Relaxed point defects in MgSiAl4As6 (I-42d)

Each is one defect in a periodic cell, named by the atoms that it adds and removes. Nearby atoms may have rearranged, and its site needn't be the most stable one. Unless it was free, the lattice is the bulk crystal's, which may come from another functional.

Al in place of one Mg atom (Al73As108Mg17Si18, charge +1), relaxed in r2SCAN:
216
Lattice="17.2008 0 0 0 17.2008 0 8.6004 8.6004 16.8069" pbc="T T T"
Al 0 0 0.001
Mg 5.74 0 0.001
Mg 11.462 0 0.001
Si 14.354 2.845 0.036
Si 8.6 2.865 0
Mg 0 5.742 0.001
Mg 5.715 5.715 0.013
Si 2.866 8.6 0.001
Si 8.6 8.6 0.001
Si 14.334 8.601 0.001
Mg 0 11.459 0
Mg 11.486 11.487 0.013
Si 8.6 14.336 0
Si 2.847 14.356 0.036
As 1.467 1.439 1.372
As 7.262 1.497 1.4
As 12.994 1.491 1.409
As 4.163 4.194 1.399
As 9.94 4.237 1.394
As 15.676 4.241 1.406
As 1.53 7.229 1.402
As 7.258 7.226 1.398
As 12.995 7.228 1.395
As 4.206 9.973 1.394
As 9.942 9.975 1.397
As 15.67 9.972 1.401
As 1.525 12.96 1.406
As 7.26 12.964 1.395
As 13.038 13.008 1.4
As 4.207 15.711 1.407
As 9.938 15.704 1.399
As 15.733 15.762 1.37
Al 5.728 2.857 2.752
Al 11.46 2.873 2.76
Al 17.171 2.863 2.767
Al 2.86 5.73 2.837
Al 8.6 5.734 2.835
Al 14.326 5.743 2.845
Al 5.735 8.601 2.751
Al 11.465 8.6 2.751
Al 17.2 8.601 2.752
Al 2.874 11.459 2.845
Al 8.6 11.468 2.835
Al 14.341 11.473 2.836
Al 5.741 14.329 2.76
Al 11.472 14.345 2.751
Al 17.23 14.338 2.766
Al 8.6 17.201 2.836
Al 2.859 17.17 2.853
Al 14.342 17.232 2.852
As 7.094 4.296 4.194
As 12.833 4.301 4.202
As 18.567 4.283 4.192
As 4.365 7.163 4.194
As 10.101 7.167 4.199
As 15.838 7.167 4.2
As 7.1 10.034 4.199
As 12.837 10.038 4.193
As 18.564 10.034 4.199
As 4.369 12.9 4.202
As 10.108 12.905 4.194
As 15.835 12.918 4.193
As 7.099 15.771 4.199
As 12.853 15.771 4.192
As 18.566 15.765 4.227
As 4.348 18.631 4.192
As 10.102 18.631 4.199
As 15.836 18.636 4.227
Al 2.866 2.867 5.574
Al 8.597 2.865 5.562
Al 14.324 2.876 5.581
Al 5.731 5.731 5.645
Al 11.465 5.737 5.649
Al 17.196 5.725 5.645
Al 2.864 8.598 5.564
Al 8.6 8.601 5.562
Al 14.337 8.605 5.563
Al 5.736 11.464 5.649
Al 11.471 11.47 5.644
Al 17.206 11.476 5.645
Al 2.876 14.325 5.581
Al 8.603 14.337 5.562
Al 14.334 14.335 5.574
Al 5.726 17.197 5.645
Al 11.475 17.205 5.645
Al 17.201 17.201 5.675
As 4.205 4.363 7.005
As 9.937 4.363 6.997
As 15.672 4.365 7.009
As 7.261 7.102 6.996
As 12.998 7.106 7
As 18.725 7.096 6.997
As 4.203 10.095 7
As 9.941 10.1 6.995
As 15.678 10.105 6.997
As 7.265 12.838 6.997
As 12.997 12.837 7.005
As 18.731 12.836 7.01
As 4.205 15.832 7.008
As 9.944 15.834 6.997
As 15.669 15.829 7.013
As 7.258 18.568 6.998
As 12.996 18.569 7.008
As 18.734 18.573 7.013
Si 8.598 5.733 8.395
Si 14.333 5.739 8.405
Si 20.063 5.732 8.403
Mg 5.733 8.598 8.397
Mg 11.468 8.604 8.397
Mg 17.201 8.601 8.405
Si 8.603 11.468 8.395
Si 14.339 11.469 8.404
Si 20.069 11.462 8.407
Mg 5.737 14.332 8.403
Mg 11.468 14.338 8.404
Mg 17.203 14.333 8.412
Si 8.6 17.201 8.403
Si 14.333 17.203 8.412
Si 20.068 17.198 8.412
Mg 5.733 20.063 8.404
Mg 11.463 20.069 8.403
Mg 17.199 20.069 8.411
As 9.973 7.068 9.794
As 15.696 7.077 9.812
As 21.437 7.07 9.8
As 7.228 10.133 9.794
As 12.965 10.131 9.799
As 18.706 10.123 9.812
As 9.969 12.804 9.799
As 15.706 12.804 9.81
As 21.438 12.806 9.804
As 7.233 15.858 9.808
As 12.964 15.865 9.809
As 18.7 15.861 9.811
As 9.968 18.543 9.808
As 15.703 18.541 9.811
As 21.439 18.536 9.809
As 7.232 21.597 9.798
As 12.965 21.597 9.802
As 18.696 21.598 9.809
Al 8.6 8.601 11.132
Al 14.324 8.606 11.165
Al 20.077 8.595 11.165
Al 11.475 11.476 11.228
Al 17.204 11.464 11.246
Al 22.935 11.467 11.235
Al 8.604 14.327 11.162
Al 14.337 14.337 11.16
Al 20.069 14.331 11.164
Al 11.465 17.204 11.245
Al 17.2 17.201 11.246
Al 22.936 17.197 11.244
Al 8.596 20.075 11.161
Al 14.333 20.071 11.164
Al 20.065 20.066 11.159
Al 11.466 22.935 11.234
Al 17.197 22.938 11.245
Al 22.926 22.926 11.228
As 7.167 7.235 12.581
As 12.882 7.234 12.615
As 18.635 7.237 12.609
As 10.035 9.966 12.582
As 15.767 9.963 12.61
As 21.52 9.966 12.616
As 7.17 12.95 12.616
As 12.9 12.968 12.606
As 18.638 12.964 12.614
As 10.031 15.699 12.608
As 15.769 15.699 12.609
As 21.506 15.694 12.614
As 7.17 18.701 12.607
As 12.897 18.707 12.613
As 18.633 18.702 12.608
As 15.765 21.437 12.614
As 21.502 21.433 12.606
As 10.032 21.452 12.614
Al 11.463 8.63 14.04
Al 22.94 8.57 14.041
Al 8.629 11.459 13.956
Al 14.34 11.474 13.964
Al 20.071 11.46 13.972
Al 11.473 14.342 14.049
Al 8.6 17.201 13.971
Al 14.334 17.2 13.972
Al 20.067 17.201 13.972
Al 22.928 20.06 14.048
Al 8.572 22.942 13.955
Al 14.329 22.942 13.972
Al 20.06 22.928 13.964
Al 17.201 8.6 14.058
Al 17.2 14.334 14.059
Al 22.944 14.328 14.057
Al 11.458 20.073 14.055
Al 17.202 20.067 14.058
As 12.84 10.124 15.402
As 18.572 10.129 15.407
As 24.362 10.066 15.438
As 10.09 12.807 15.399
As 15.828 12.804 15.413
As 21.607 12.762 15.408
As 12.838 15.859 15.414
As 18.575 15.858 15.41
As 24.303 15.863 15.407
As 10.099 18.538 15.407
As 15.827 18.542 15.409
As 21.563 18.541 15.414
As 12.795 21.638 15.408
As 18.574 21.596 15.413
As 24.312 21.593 15.398
As 10.04 24.335 15.438
As 15.83 24.271 15.407
As 21.562 24.277 15.402
Si 11.444 11.447 16.772
Mg 20.086 14.315 16.795
Mg 14.316 20.087 16.795
Si 22.957 22.954 16.771

Al in place of one Si atom (Al73As108Mg18Si17, charge -1), relaxed in r2SCAN:
216
Lattice="17.2008 0 0 0 17.2008 0 8.6004 8.6004 16.8069" pbc="T T T"
Mg 0 0.001 0
Mg 5.736 0.001 0.001
Mg 11.465 0.001 0.001
Si 2.865 2.865 0.006
Si 8.6 2.88 0.001
Mg 0 5.735 0
Mg 5.745 5.746 0.021
Si 2.878 8.6 0.001
Al 8.6 8.601 0.001
Si 14.322 8.601 0.001
Mg 0 11.467 0.001
Mg 11.456 11.457 0.022
Si 8.6 14.322 0.001
Si 14.335 14.337 0.005
As 1.525 1.494 1.403
As 7.264 1.5 1.4
As 12.996 1.499 1.402
As 4.202 4.235 1.398
As 9.932 4.249 1.406
As 15.669 4.237 1.401
As 1.53 7.231 1.4
As 12.983 7.238 1.408
As 4.217 9.963 1.407
As 15.67 9.97 1.399
As 1.531 12.965 1.402
As 7.268 12.952 1.407
As 12.999 12.967 1.398
As 4.204 15.703 1.401
As 9.937 15.701 1.398
As 15.675 15.708 1.402
As 7.232 7.194 1.459
As 9.968 10.007 1.459
Al 11.46 2.876 2.75
Al 5.734 2.869 2.756
Al 17.198 2.868 2.755
Al 2.869 5.736 2.841
Al 14.326 5.743 2.834
Al 5.735 8.565 2.769
Al 11.465 8.637 2.769
Al 17.2 8.601 2.753
Al 2.875 11.46 2.834
Al 14.332 11.467 2.841
Al 5.74 14.327 2.75
Al 11.466 14.333 2.756
Al 17.202 14.334 2.755
Al 2.866 17.2 2.839
Al 8.6 17.201 2.837
Al 14.334 17.204 2.839
Al 8.565 5.733 2.854
Al 8.635 11.47 2.855
As 7.095 4.279 4.229
As 12.832 4.302 4.202
As 18.567 4.298 4.203
As 4.348 7.166 4.228
As 10.102 7.167 4.2
As 15.837 7.166 4.204
As 7.098 10.035 4.2
As 12.854 10.035 4.227
As 18.565 10.035 4.204
As 4.369 12.899 4.203
As 10.106 12.923 4.229
As 15.835 12.904 4.203
As 7.097 15.769 4.203
As 12.836 15.769 4.2
As 18.567 15.767 4.205
As 4.365 18.634 4.201
As 10.104 18.633 4.203
As 15.835 18.635 4.205
Al 2.865 2.865 5.568
Al 8.6 2.859 5.575
Al 14.331 2.871 5.565
Al 11.461 5.741 5.646
Al 17.199 5.73 5.649
Al 2.856 8.598 5.576
Al 8.6 8.601 5.555
Al 14.345 8.604 5.576
Al 5.74 11.46 5.646
Al 17.203 11.471 5.649
Al 2.869 14.331 5.566
Al 8.601 14.343 5.575
Al 14.335 14.338 5.568
Al 5.731 17.201 5.648
Al 11.47 17.201 5.648
Al 5.729 5.731 5.655
Al 11.472 11.471 5.655
Al 17.201 17.201 5.652
As 4.2 4.361 7.008
As 9.941 4.362 7.005
As 15.671 4.364 7.005
As 7.264 7.104 7.003
As 12.998 7.103 7.002
As 18.72 7.099 7.009
As 4.203 10.099 7.003
As 9.938 10.098 7.002
As 15.682 10.103 7.009
As 7.26 12.84 7.005
As 13.002 12.84 7.008
As 18.731 12.838 7.006
As 4.204 15.831 7.003
As 9.94 15.838 7.006
As 15.673 15.833 7.007
As 7.261 18.564 7.006
As 12.997 18.571 7.003
As 18.729 18.57 7.007
Si 8.6 5.734 8.4
Si 14.332 5.738 8.404
Si 20.064 5.732 8.404
Mg 5.733 8.599 8.401
Mg 11.467 8.602 8.401
Mg 17.2 8.601 8.404
Si 8.601 11.469 8.4
Si 14.338 11.47 8.405
Si 20.069 11.464 8.405
Mg 5.733 14.335 8.405
Mg 11.466 14.335 8.402
Mg 17.201 14.334 8.408
Si 8.6 17.201 8.404
Si 14.333 17.203 8.407
Si 20.069 17.2 8.408
Mg 5.734 20.068 8.403
Mg 11.467 20.068 8.405
Mg 17.2 20.069 8.408
As 9.969 7.073 9.801
As 15.699 7.082 9.799
As 21.437 7.07 9.803
As 7.232 10.129 9.801
As 12.964 10.132 9.802
As 18.702 10.121 9.799
As 9.97 12.805 9.804
As 15.703 12.804 9.807
As 21.44 12.801 9.801
As 7.237 15.861 9.8
As 12.962 15.861 9.802
As 18.697 15.865 9.805
As 9.963 18.541 9.8
As 15.704 18.538 9.805
As 21.44 18.541 9.803
As 7.23 21.598 9.803
As 12.961 21.602 9.799
As 18.699 21.599 9.806
Al 8.6 8.601 11.156
Al 14.33 8.603 11.16
Al 20.071 8.6 11.16
Al 11.47 11.471 11.242
Al 17.203 11.457 11.233
Al 22.936 11.467 11.241
Al 8.6 14.332 11.16
Al 14.34 14.341 11.163
Al 20.071 14.33 11.154
Al 11.458 17.203 11.232
Al 22.943 17.2 11.232
Al 8.6 20.071 11.16
Al 14.33 20.073 11.153
Al 20.061 20.063 11.163
Al 11.465 22.937 11.24
Al 17.197 22.946 11.232
Al 22.931 22.932 11.242
Al 17.2 17.202 11.253
As 7.165 7.236 12.603
As 12.898 7.235 12.606
As 18.635 7.237 12.604
As 10.036 9.966 12.603
As 15.766 9.965 12.605
As 21.503 9.967 12.606
As 18.634 12.949 12.582
As 7.168 12.965 12.608
As 12.901 12.97 12.605
As 10.033 15.699 12.604
As 15.767 15.699 12.608
As 21.524 15.696 12.58
As 7.168 18.704 12.604
As 12.878 18.707 12.579
As 18.635 18.704 12.607
As 10.033 21.437 12.607
As 21.501 21.433 12.605
As 15.767 21.453 12.581
Al 8.603 11.466 13.969
Al 14.341 11.476 13.975
Al 20.065 11.47 13.968
Al 17.236 14.337 14.04
Al 8.6 17.201 13.971
Al 14.33 17.236 13.954
Al 20.069 17.167 13.954
Al 17.165 20.066 14.04
Al 8.597 22.936 13.969
Al 14.335 22.932 13.967
Al 20.058 22.926 13.974
Al 11.468 8.602 14.054
Al 17.201 8.6 14.056
Al 22.933 8.599 14.053
Al 11.474 14.341 14.058
Al 22.932 14.335 14.053
Al 11.469 20.067 14.052
Al 22.928 20.061 14.058
As 18.607 15.834 15.349
As 15.795 18.568 15.348
As 12.837 10.131 15.407
As 18.569 10.132 15.409
As 24.307 10.125 15.405
As 10.099 12.804 15.406
As 15.838 12.818 15.401
As 21.566 12.802 15.41
As 12.847 15.868 15.401
As 24.302 15.865 15.409
As 10.099 18.537 15.408
As 21.554 18.534 15.401
As 12.835 21.599 15.41
As 18.563 21.583 15.401
As 24.303 21.598 15.406
As 10.094 24.276 15.405
As 15.832 24.269 15.409
As 21.564 24.27 15.406
Si 22.935 11.466 16.803
Mg 20.056 14.347 16.787
Mg 14.345 20.056 16.787
Si 11.466 22.937 16.803

Mg in place of one Al atom (Al71As108Mg19Si18, charge -1), relaxed in r2SCAN:
216
Lattice="17.2008 0 0 0 17.2008 0 8.6004 8.6004 16.8069" pbc="T T T"
Mg 0 0 0.002
Mg 5.729 -0.001 -0.001
Mg 11.472 0.002 -0.001
Si 2.865 2.864 0.006
Si 8.598 2.851 0.004
Si 14.331 2.87 0.002
Mg 0.002 5.73 0.006
Si 2.85 8.597 0.01
Si 14.351 8.604 0.011
Mg 17.2 11.471 0.006
Si 2.87 14.331 0.002
Si 8.603 14.349 0.004
Si 14.337 14.337 0.005
As 1.527 1.495 1.408
As 7.26 1.487 1.405
As 12.997 1.498 1.404
As 4.206 4.241 1.396
As 9.938 4.233 1.394
As 15.671 4.236 1.404
As 1.52 7.228 1.415
As 7.263 7.231 1.394
As 13.002 7.231 1.399
As 4.2 9.97 1.399
As 9.938 9.97 1.393
As 15.681 9.973 1.414
As 1.531 12.965 1.405
As 7.264 12.968 1.396
As 12.996 12.96 1.396
As 4.204 15.703 1.404
As 9.942 15.713 1.403
As 15.674 15.706 1.407
Al 5.732 2.868 2.749
Al 5.733 8.599 2.748
Al 11.467 8.602 2.747
Al 11.47 14.334 2.749
Al 11.466 2.871 2.753
Al 17.198 2.866 2.762
Al 2.866 5.73 2.842
Al 8.599 5.734 2.83
Al 14.332 5.736 2.84
Al 17.201 8.601 2.766
Al 2.869 11.466 2.841
Al 8.602 11.468 2.83
Al 14.336 11.473 2.842
Al 5.735 14.331 2.754
Al 17.203 14.335 2.762
Al 2.866 17.199 2.846
Al 8.601 17.201 2.836
Al 14.335 17.204 2.845
As 7.099 4.302 4.197
As 12.833 4.303 4.2
As 18.568 4.298 4.208
As 4.368 7.167 4.2
As 10.101 7.167 4.195
As 15.833 7.169 4.204
As 7.101 10.034 4.195
As 12.834 10.034 4.198
As 18.57 10.032 4.205
As 4.369 12.899 4.201
As 10.104 12.9 4.197
As 15.835 12.903 4.209
As 7.11 15.764 4.192
As 12.83 15.765 4.198
As 18.565 15.769 4.21
As 4.372 18.637 4.198
As 10.092 18.639 4.191
As 15.837 18.633 4.21
Al 2.864 2.856 5.576
Al 8.602 2.873 5.563
Al 14.329 2.868 5.57
Al 5.732 5.733 5.648
Al 11.468 5.737 5.646
Al 2.868 8.599 5.568
Al 8.601 8.601 5.56
Al 14.333 8.604 5.568
Al 5.734 11.465 5.646
Al 11.471 11.469 5.647
Al 2.872 14.334 5.57
Al 8.6 14.33 5.563
Al 14.337 14.347 5.576
Al 5.751 17.202 5.633
Al 11.451 17.201 5.632
Al 17.197 5.735 5.651
Al 17.206 11.466 5.652
Al 17.201 17.201 5.67
As 4.206 4.364 7.002
As 9.939 4.369 7.001
As 15.673 4.368 7.001
As 7.263 7.105 6.998
As 12.996 7.104 7
As 18.732 7.101 7.005
As 4.206 10.097 7
As 9.94 10.097 6.998
As 15.672 10.1 7.005
As 7.264 12.832 7.001
As 12.996 12.837 7.002
As 18.73 12.833 7.002
As 4.241 15.831 6.971
As 9.936 15.828 6.996
As 15.66 15.843 7.017
As 7.268 18.575 6.997
As 12.96 18.571 6.971
As 18.744 18.56 7.017
Si 8.603 5.739 8.401
Si 14.333 5.735 8.404
Si 20.065 5.726 8.41
Mg 5.731 8.601 8.401
Mg 11.47 8.601 8.401
Mg 17.201 8.6 8.406
Si 8.599 11.463 8.401
Si 14.337 11.476 8.41
Si 20.07 11.467 8.406
Mg 5.735 14.333 8.403
Mg 11.467 14.336 8.406
Mg 17.22 14.356 8.412
Si 8.601 17.201 8.401
Si 14.303 17.235 8.396
Si 20.099 17.168 8.397
Mg 17.182 20.047 8.412
Mg 5.735 20.066 8.406
Mg 11.467 20.07 8.403
As 9.967 7.08 9.803
As 15.707 7.069 9.807
As 21.438 7.075 9.802
As 7.235 10.122 9.803
As 12.965 10.127 9.801
As 18.695 10.132 9.806
As 9.968 12.798 9.801
As 15.7 12.821 9.806
As 21.457 12.785 9.806
As 18.769 15.838 9.761
As 7.234 15.863 9.805
As 12.956 15.862 9.803
As 9.969 18.539 9.805
As 21.448 18.54 9.803
As 15.634 18.564 9.761
As 7.233 21.605 9.8
As 12.945 21.618 9.804
As 18.703 21.581 9.805
Al 20.084 14.339 11.128
Al 14.318 20.064 11.127
Al 8.601 8.601 11.159
Al 14.337 8.6 11.158
Al 20.065 8.601 11.158
Al 11.455 11.452 11.242
Al 17.201 11.485 11.242
Al 22.941 11.456 11.243
Al 8.601 14.331 11.158
Al 14.308 14.326 11.185
Al 11.471 17.2 11.244
Al 22.931 17.203 11.244
Al 8.6 20.071 11.157
Al 20.094 20.077 11.185
Al 11.461 22.947 11.242
Al 17.201 22.918 11.241
Al 22.947 22.95 11.242
Mg 17.201 17.201 11.282
As 7.173 7.243 12.609
As 12.904 7.236 12.609
As 18.631 7.232 12.602
As 10.029 9.957 12.609
As 15.771 9.968 12.602
As 21.499 9.965 12.609
As 12.868 12.941 12.604
As 7.167 12.965 12.608
As 18.637 12.985 12.6
As 10.031 15.699 12.607
As 21.503 15.7 12.61
As 7.172 18.703 12.607
As 12.9 18.701 12.609
As 10.034 21.437 12.607
As 15.766 21.416 12.599
As 21.535 21.46 12.604
As 15.687 15.633 12.673
As 18.717 18.768 12.672
Al 8.599 11.465 13.971
Al 14.33 11.467 13.967
Al 20.058 11.479 13.962
Al 8.6 17.201 13.972
Al 14.322 17.175 13.976
Al 20.08 17.226 13.977
Al 8.601 22.936 13.971
Al 14.343 22.923 13.962
Al 20.07 22.934 13.967
Al 11.47 8.599 14.056
Al 17.201 8.6 14.051
Al 22.932 8.602 14.056
Al 11.463 14.33 14.056
Al 17.173 14.329 14.057
Al 22.933 14.34 14.053
Al 11.468 20.061 14.052
Al 17.229 20.072 14.056
Al 22.94 20.071 14.057
As 12.833 10.129 15.41
As 18.576 10.124 15.405
As 24.302 10.129 15.41
As 10.094 12.799 15.413
As 15.836 12.783 15.419
As 21.564 12.806 15.407
As 12.813 15.867 15.424
As 18.569 15.864 15.394
As 24.313 15.859 15.414
As 10.09 18.542 15.413
As 15.834 18.537 15.393
As 21.59 18.534 15.424
As 12.838 21.595 15.406
As 18.566 21.617 15.419
As 24.308 21.602 15.412
As 10.1 24.271 15.41
As 15.826 24.276 15.406
As 21.568 24.271 15.409
Mg 14.336 14.335 16.793
Mg 20.061 14.343 16.799
Si 17.201 17.201 16.793
Mg 14.341 20.06 16.799
Mg 20.066 20.067 16.793
